Relaxed structures from a DFT study of MoO2I adsorbed on Mo(110) precovered with 10.7 O per nm²

They can include metastable forms and reference structures, such as a clean host or a free molecule. Learned potentials proposed many of the starting structures, and made any amorphous part.

A slab (IMo65O14), relaxed in rev-vdW-DF2 with the first 32 atoms held:
80
Lattice="10.9074 0 0 -3.6358 10.2836 0 0 0 25" pbc="T T F"
Mo 0 0 6
Mo 2.727 0 6
Mo 5.454 0 6
Mo 8.181 0 6
Mo -0.909 2.571 6
Mo 1.818 2.571 6
Mo 4.545 2.571 6
Mo 7.272 2.571 6
Mo -1.818 5.142 6
Mo 0.909 5.142 6
Mo 3.636 5.142 6
Mo 6.363 5.142 6
Mo -2.727 7.713 6
Mo 0 7.713 6
Mo 2.727 7.713 6
Mo 5.454 7.713 6
Mo 0.909 1.285 8.226
Mo 3.636 1.285 8.226
Mo 6.363 1.285 8.226
Mo 9.089 1.285 8.226
Mo 0 3.856 8.226
Mo 2.727 3.856 8.226
Mo 5.454 3.856 8.226
Mo 8.181 3.856 8.226
Mo -0.909 6.427 8.226
Mo 1.818 6.427 8.226
Mo 4.545 6.427 8.226
Mo 7.272 6.427 8.226
Mo -1.818 8.998 8.226
Mo 0.909 8.998 8.226
Mo 3.636 8.998 8.226
Mo 6.363 8.998 8.226
Mo -0.9 10.262 10.422
Mo 1.831 10.266 10.448
Mo -0.854 2.543 10.479
Mo 1.858 2.56 10.459
Mo 4.571 2.587 10.484
Mo 7.308 2.559 10.454
Mo -1.786 5.115 10.481
Mo 0.958 5.114 10.496
Mo 3.671 5.116 10.517
Mo 6.379 5.149 10.456
Mo -2.709 7.706 10.462
Mo 0.022 7.687 10.471
Mo 2.739 7.705 10.486
Mo 5.455 7.708 10.477
Mo 4.565 10.267 10.458
Mo 7.269 10.274 10.455
Mo 3.607 1.112 12.509
Mo 6.444 1.284 12.633
Mo 8.343 3.845 12.642
Mo -1.818 8.874 12.622
Mo 0.984 1.169 12.71
Mo 9.132 1.266 12.739
Mo 0.197 3.78 12.717
Mo -0.803 6.343 12.725
Mo 1.919 6.366 12.726
Mo 4.657 6.402 12.725
Mo 7.35 6.365 12.707
Mo 6.404 8.936 12.699
Mo 3.628 8.964 12.741
Mo 5.625 3.805 12.759
Mo 0.887 8.96 12.761
Mo 2.907 3.816 12.905
O 7.729 0.342 13.86
O 10.513 0.29 13.88
O 1.51 2.754 13.913
O 9.594 2.901 13.862
O 0.505 5.412 13.91
O 8.678 5.416 13.876
O 3.245 5.519 13.938
O 6.005 5.457 13.906
O -0.539 7.989 13.879
O 2.221 8.034 13.915
O 4.987 8.049 13.898
O 7.741 8.014 13.869
O 4.08 0.166 14.351
O 4.356 3.389 14.406
Mo 5.075 1.709 14.726
I 6.736 1.571 16.718

A slab (IMo65O14), relaxed in rev-vdW-DF2 with the first 32 atoms held:
80
Lattice="10.9074 0 0 -3.6358 10.2836 0 0 0 25" pbc="T T F"
Mo 0 0 6
Mo 2.727 0 6
Mo 5.454 0 6
Mo 8.181 0 6
Mo -0.909 2.571 6
Mo 1.818 2.571 6
Mo 4.545 2.571 6
Mo 7.272 2.571 6
Mo -1.818 5.142 6
Mo 0.909 5.142 6
Mo 3.636 5.142 6
Mo 6.363 5.142 6
Mo -2.727 7.713 6
Mo 0 7.713 6
Mo 2.727 7.713 6
Mo 5.454 7.713 6
Mo 0.909 1.285 8.226
Mo 3.636 1.285 8.226
Mo 6.363 1.285 8.226
Mo 9.089 1.285 8.226
Mo 0 3.856 8.226
Mo 2.727 3.856 8.226
Mo 5.454 3.856 8.226
Mo 8.181 3.856 8.226
Mo -0.909 6.427 8.226
Mo 1.818 6.427 8.226
Mo 4.545 6.427 8.226
Mo 7.272 6.427 8.226
Mo -1.818 8.998 8.226
Mo 0.909 8.998 8.226
Mo 3.636 8.998 8.226
Mo 6.363 8.998 8.226
Mo 7.308 2.579 10.434
Mo 0.015 7.685 10.43
Mo 1.833 10.268 10.449
Mo -0.859 2.536 10.504
Mo 1.86 2.532 10.502
Mo 4.572 2.552 10.476
Mo -1.79 5.12 10.47
Mo 0.939 5.117 10.488
Mo 3.662 5.123 10.467
Mo 6.384 5.149 10.466
Mo -2.711 7.705 10.478
Mo 2.734 7.699 10.469
Mo 5.463 7.706 10.474
Mo -3.609 10.268 10.47
Mo -0.874 10.264 10.472
Mo 4.567 10.277 10.46
Mo 6.512 1.314 12.607
Mo -1.772 8.874 12.63
Mo 9.22 1.205 12.736
Mo 0.118 3.749 12.747
Mo 2.848 3.78 12.726
Mo 5.568 3.837 12.698
Mo 8.301 3.79 12.708
Mo -0.849 6.294 12.693
Mo 1.882 6.3 12.686
Mo 7.345 6.342 12.72
Mo 4.594 6.402 12.732
Mo 0.893 8.875 12.667
Mo 6.421 8.938 12.722
Mo 3.697 8.96 12.709
Mo 1.073 1.169 12.78
Mo 3.824 1.173 12.815
O -0.487 7.96 13.849
O 10.547 0.289 13.921
O 1.453 2.811 13.922
O 9.611 2.846 13.906
O 4.199 2.887 13.889
O 6.856 2.884 13.887
O 0.479 5.399 13.892
O 8.653 5.409 13.912
O 3.188 5.458 13.905
O 5.924 5.456 13.898
O 5.003 8.032 13.906
O 7.752 8.007 13.873
O 7.627 0.332 14.059
O 2.256 8.354 14.17
Mo 2.024 10.256 14.595
I 3.24 0.412 15.625

A slab (IMo65O14), relaxed in rev-vdW-DF2 with the first 32 atoms held:
80
Lattice="10.9074 0 0 -3.6358 10.2836 0 0 0 25" pbc="T T F"
Mo 0 0 6
Mo 2.727 0 6
Mo 5.454 0 6
Mo 8.181 0 6
Mo -0.909 2.571 6
Mo 1.818 2.571 6
Mo 4.545 2.571 6
Mo 7.272 2.571 6
Mo -1.818 5.142 6
Mo 0.909 5.142 6
Mo 3.636 5.142 6
Mo 6.363 5.142 6
Mo -2.727 7.713 6
Mo 0 7.713 6
Mo 2.727 7.713 6
Mo 5.454 7.713 6
Mo 0.909 1.285 8.226
Mo 3.636 1.285 8.226
Mo 6.363 1.285 8.226
Mo 9.089 1.285 8.226
Mo 0 3.856 8.226
Mo 2.727 3.856 8.226
Mo 5.454 3.856 8.226
Mo 8.181 3.856 8.226
Mo -0.909 6.427 8.226
Mo 1.818 6.427 8.226
Mo 4.545 6.427 8.226
Mo 7.272 6.427 8.226
Mo -1.818 8.998 8.226
Mo 0.909 8.998 8.226
Mo 3.636 8.998 8.226
Mo 6.363 8.998 8.226
Mo 3.655 5.136 10.445
Mo -0.891 10.272 10.45
Mo 7.277 10.253 10.437
Mo -0.867 2.538 10.503
Mo 7.302 2.55 10.478
Mo 1.827 2.561 10.452
Mo 4.567 2.562 10.46
Mo -1.759 5.104 10.497
Mo 0.933 5.115 10.463
Mo 6.39 5.123 10.49
Mo -2.692 7.689 10.492
Mo 0.024 7.697 10.451
Mo 2.736 7.71 10.48
Mo 5.472 7.69 10.474
Mo 1.837 10.273 10.459
Mo 4.549 10.265 10.476
Mo 3.712 1.332 12.623
Mo 2.822 3.94 12.598
Mo 1.917 6.457 12.636
Mo -1.764 8.874 12.648
Mo 1.02 1.133 12.696
Mo 9.175 1.182 12.709
Mo 6.427 1.269 12.738
Mo 5.583 3.845 12.71
Mo 8.296 3.765 12.743
Mo -0.742 6.294 12.726
Mo 7.386 6.318 12.745
Mo 4.658 6.417 12.714
Mo 6.436 8.906 12.703
Mo 0.913 9.035 12.739
Mo 3.718 8.973 12.724
Mo 0.138 3.758 12.874
O 10.506 0.247 13.881
O 7.736 0.319 13.908
O 4.953 0.38 13.886
O 9.574 2.791 13.918
O 6.84 2.905 13.919
O 8.755 5.409 13.914
O 3.172 5.519 13.852
O 5.95 5.469 13.917
O -0.441 7.973 13.864
O 5.029 8.035 13.917
O 7.786 7.979 13.871
O 2.257 8.057 13.859
O 3.829 2.865 14.113
Mo 2.049 2.403 14.76
O 0.908 3.785 14.822
I 1.929 0.424 16.433

A slab (IMo65O14), relaxed in rev-vdW-DF2 with the first 32 atoms held:
80
Lattice="10.9074 0 0 -3.6358 10.2836 0 0 0 25" pbc="T T F"
Mo 0 0 6
Mo 2.727 0 6
Mo 5.454 0 6
Mo 8.181 0 6
Mo -0.909 2.571 6
Mo 1.818 2.571 6
Mo 4.545 2.571 6
Mo 7.272 2.571 6
Mo -1.818 5.142 6
Mo 0.909 5.142 6
Mo 3.636 5.142 6
Mo 6.363 5.142 6
Mo -2.727 7.713 6
Mo 0 7.713 6
Mo 2.727 7.713 6
Mo 5.454 7.713 6
Mo 0.909 1.285 8.226
Mo 3.636 1.285 8.226
Mo 6.363 1.285 8.226
Mo 9.089 1.285 8.226
Mo 0 3.856 8.226
Mo 2.727 3.856 8.226
Mo 5.454 3.856 8.226
Mo 8.181 3.856 8.226
Mo -0.909 6.427 8.226
Mo 1.818 6.427 8.226
Mo 4.545 6.427 8.226
Mo 7.272 6.427 8.226
Mo -1.818 8.998 8.226
Mo 0.909 8.998 8.226
Mo 3.636 8.998 8.226
Mo 6.363 8.998 8.226
Mo -0.891 2.556 10.41
Mo 1.825 2.558 10.445
Mo 7.25 2.557 10.428
Mo 9.054 5.181 10.43
Mo -2.68 7.704 10.448
Mo 2.795 0.003 10.452
Mo 5.515 0.009 10.451
Mo 8.252 0.014 10.461
Mo 4.552 2.572 10.501
Mo 0.873 5.141 10.517
Mo 3.619 5.138 10.495
Mo 6.315 5.13 10.499
Mo 0.048 7.686 10.503
Mo 2.779 7.692 10.489
Mo 5.523 7.693 10.464
Mo -3.562 10.276 10.454
Mo 8.209 3.789 12.496
Mo -0.092 3.794 12.621
Mo -1.467 9.045 12.643
Mo 4.027 8.974 12.642
Mo 6.743 8.951 12.646
Mo 1.279 9.071 12.647
Mo 3.727 1.233 12.738
Mo 9.173 1.219 12.669
Mo 0.972 1.258 12.715
Mo 2.64 3.734 12.671
Mo 6.49 1.285 12.806
Mo 4.064 6.349 12.81
Mo 6.829 6.286 12.789
Mo -1.397 6.431 12.825
Mo 5.366 3.686 12.921
Mo 1.335 6.462 12.973
O 5.372 7.686 13.66
O 8.139 7.68 13.717
O -0.048 7.855 13.724
O 2.652 7.854 13.733
O 2.325 0.33 13.917
O 5.072 0.281 13.939
O 7.845 0.277 13.891
O 10.49 0.311 13.876
O 1.165 2.914 13.88
O -0.077 5.366 13.871
O 2.734 5.357 13.886
O 3.877 2.889 13.979
O 6.072 5.217 14.421
O 6.275 2.452 14.524
Mo 7.401 3.899 14.761
I 9.259 3.967 16.592

A slab (IMo65O14), relaxed in rev-vdW-DF2 with the first 32 atoms held:
80
Lattice="10.9074 0 0 -3.6358 10.2836 0 0 0 25" pbc="T T F"
Mo 0 0 6
Mo 2.727 0 6
Mo 5.454 0 6
Mo 8.181 0 6
Mo -0.909 2.571 6
Mo 1.818 2.571 6
Mo 4.545 2.571 6
Mo 7.272 2.571 6
Mo -1.818 5.142 6
Mo 0.909 5.142 6
Mo 3.636 5.142 6
Mo 6.363 5.142 6
Mo -2.727 7.713 6
Mo 0 7.713 6
Mo 2.727 7.713 6
Mo 5.454 7.713 6
Mo 0.909 1.285 8.226
Mo 3.636 1.285 8.226
Mo 6.363 1.285 8.226
Mo 9.089 1.285 8.226
Mo 0 3.856 8.226
Mo 2.727 3.856 8.226
Mo 5.454 3.856 8.226
Mo 8.181 3.856 8.226
Mo -0.909 6.427 8.226
Mo 1.818 6.427 8.226
Mo 4.545 6.427 8.226
Mo 7.272 6.427 8.226
Mo -1.818 8.998 8.226
Mo 0.909 8.998 8.226
Mo 3.636 8.998 8.226
Mo 6.363 8.998 8.226
Mo -1.776 5.125 10.373
Mo 0.969 5.124 10.446
Mo 3.709 5.135 10.424
Mo 6.423 5.15 10.438
Mo -2.728 7.729 10.441
Mo 0.017 7.724 10.398
Mo 2.735 7.7 10.433
Mo 2.698 0.01 10.505
Mo 5.401 0.007 10.517
Mo 10.884 0.026 10.534
Mo 4.591 2.548 10.476
Mo 7.301 2.545 10.459
Mo -0.86 2.564 10.483
Mo 1.851 2.581 10.503
Mo 5.471 7.7 10.457
Mo 4.505 10.279 10.518
Mo -0.875 6.359 12.479
Mo 3.032 3.888 12.646
Mo 5.788 3.871 12.607
Mo 8.536 3.855 12.571
Mo 1.962 6.445 12.561
Mo 3.591 8.902 12.641
Mo 7.394 6.349 12.724
Mo 4.659 6.38 12.708
Mo -1.84 8.83 12.712
Mo 0.81 8.855 12.69
Mo 6.293 8.867 12.688
Mo 3.101 1.228 12.92
Mo 8.584 1.224 12.92
Mo 0.306 4.011 12.857
Mo 0.355 1.249 12.974
Mo 5.828 1.246 12.96
O 1.743 2.601 13.709
O 4.428 2.656 13.699
O 7.199 2.66 13.673
O 9.859 2.654 13.717
O 1.752 0.131 13.931
O 4.458 0.137 13.949
O 7.191 0.147 13.926
O 6.049 5.423 13.9
O 3.24 5.503 13.851
O 4.86 8.016 13.888
O 7.631 7.973 13.883
O 9.923 0.156 13.976
O 1.608 7.703 14.253
Mo 0.197 6.455 14.707
O 0.525 4.702 14.834
I -1.319 7.574 16.518

A slab (Mo64O12), relaxed in rev-vdW-DF2 with the first 32 atoms held:
76
Lattice="10.9074 0 0 -3.6358 10.2836 0 0 0 25" pbc="T T F"
Mo 0 0 6
Mo 2.727 0 6
Mo 5.454 0 6
Mo 8.181 0 6
Mo -0.909 2.571 6
Mo 1.818 2.571 6
Mo 4.545 2.571 6
Mo 7.272 2.571 6
Mo -1.818 5.142 6
Mo 0.909 5.142 6
Mo 3.636 5.142 6
Mo 6.363 5.142 6
Mo -2.727 7.713 6
Mo 0 7.713 6
Mo 2.727 7.713 6
Mo 5.454 7.713 6
Mo 0.909 1.285 8.226
Mo 3.636 1.285 8.226
Mo 6.363 1.285 8.226
Mo 9.089 1.285 8.226
Mo 0 3.856 8.226
Mo 2.727 3.856 8.226
Mo 5.454 3.856 8.226
Mo 8.181 3.856 8.226
Mo -0.909 6.427 8.226
Mo 1.818 6.427 8.226
Mo 4.545 6.427 8.226
Mo 7.272 6.427 8.226
Mo -1.818 8.998 8.226
Mo 0.909 8.998 8.226
Mo 3.636 8.998 8.226
Mo 6.363 8.998 8.226
Mo -0.873 10.256 10.445
Mo 1.844 10.268 10.411
Mo -0.888 2.548 10.489
Mo 1.855 2.536 10.481
Mo 4.568 2.54 10.489
Mo 7.282 2.552 10.473
Mo -1.805 5.13 10.483
Mo 0.929 5.13 10.483
Mo 3.663 5.125 10.476
Mo 6.372 5.137 10.489
Mo -2.712 7.706 10.49
Mo 0.028 7.706 10.463
Mo 2.752 7.704 10.469
Mo 5.48 7.693 10.46
Mo -3.611 10.262 10.464
Mo 4.559 10.257 10.456
Mo 3.803 1.186 12.645
Mo 9.21 1.288 12.649
Mo 3.616 9.002 12.583
Mo 1.102 1.163 12.723
Mo 6.538 1.26 12.664
Mo 0.131 3.768 12.727
Mo 2.849 3.779 12.732
Mo 5.587 3.845 12.732
Mo 8.295 3.842 12.737
Mo -0.868 6.325 12.725
Mo 1.837 6.293 12.656
Mo 7.312 6.38 12.739
Mo -1.771 8.899 12.659
Mo 0.932 8.948 12.668
Mo 6.361 9.008 12.741
Mo 4.532 6.418 12.754
O 4.191 2.741 13.844
O 10.523 0.363 13.861
O 1.469 2.796 13.889
O 6.901 2.816 13.888
O 9.609 2.864 13.885
O 0.464 5.417 13.9
O 3.145 5.448 13.903
O 5.875 5.48 13.919
O 8.632 5.454 13.942
O -0.392 8.031 13.86
O 4.87 8.13 13.862
O 7.726 8.075 13.873
